Relaxed point defects in PdGeS (Pca21)

Each is one defect in a periodic cell, named by the atoms that it adds and removes. Nearby atoms may have rearranged, and its site needn't be the most stable one. Unless it was free, the lattice is the bulk crystal's, which may come from another functional.

One S vacancy (Ge24Pd24S23), relaxed in r2SCAN+rVV10:
71
Lattice="5.8861 5.9447 -5.8503 -5.8861 -5.9447 -5.8503 -23.5444 -5.9447 0" pbc="T T T"
S -14.024 -3.788 -11.049
Ge 0.64 0.806 -9.456
Ge -19.951 -6.732 -9.427
Ge -17.011 -5.151 -9.427
Ge -8.201 -0.795 -9.431
Ge -2.314 -0.798 -9.403
Pd -23.57 -7.436 -8.786
Pd -20.628 -4.453 -8.791
Pd -14.73 -4.459 -8.78
Pd -8.837 -4.453 -8.78
Pd -11.795 -1.499 -8.782
Pd -5.906 -1.488 -8.767
S -18.341 -3.792 -8.135
S -12.434 -3.811 -8.14
S -6.56 -3.802 -8.108
S -15.386 -2.163 -8.13
S -9.509 -2.164 -8.122
S -3.645 -2.17 -8.079
S -0.671 2.159 -8.136
Ge -6.641 -0.654 -6.594
Ge -24.128 -6.701 -6.516
Ge -18.297 -6.735 -6.498
Ge -12.423 -6.723 -6.472
Ge -15.357 -5.158 -6.496
Ge -21.234 -5.145 -6.505
Ge -9.448 -5.145 -6.492
Ge -18.315 -0.854 -6.527
Ge -12.413 -0.79 -6.499
Ge -9.48 0.8 -6.488
Ge -3.555 0.775 -6.49
Pd -20.577 -7.43 -5.86
Pd -14.695 -7.442 -5.857
Pd -17.631 -4.452 -5.858
Pd -5.886 -4.503 -5.885
Pd -11.735 -4.445 -5.86
Pd -14.682 -1.496 -5.858
Pd -2.867 -1.489 -5.88
Pd 2.955 4.449 -5.856
Pd -8.793 -1.488 -5.842
Pd -5.836 1.498 -5.84
Pd 0.032 1.513 -5.849
S -25.855 -9.723 -5.211
S -22.864 -8.106 -5.205
S -16.973 -8.106 -5.19
S -19.918 -3.787 -5.206
S -14.025 -3.798 -5.201
S -8.11 -3.78 -5.185
S -16.965 -2.156 -5.197
S -11.072 -2.144 -5.194
S -2.252 2.157 -5.198
S 0.691 3.789 -5.181
Ge -19.954 -6.735 -3.574
Ge -17.018 -5.158 -3.572
Ge -11.112 -5.148 -3.585
Ge -8.157 -0.794 -3.555
Ge -2.288 -0.783 -3.602
Ge -5.213 0.738 -3.572
Ge 0.65 0.787 -3.57
Pd -23.556 -7.446 -2.947
Pd -20.624 -4.459 -2.928
Pd -14.74 -4.455 -2.925
Pd -8.845 -4.453 -2.922
Pd -11.788 -1.486 -2.932
Pd -5.906 -1.508 -2.922
S -18.343 -3.795 -2.278
S -12.445 -3.798 -2.279
S -15.391 -2.151 -2.282
S -9.507 -2.152 -2.274
S -3.64 -2.151 -2.343
Ge -21.264 -5.168 -0.657
Pd -17.648 -4.45 -0.008
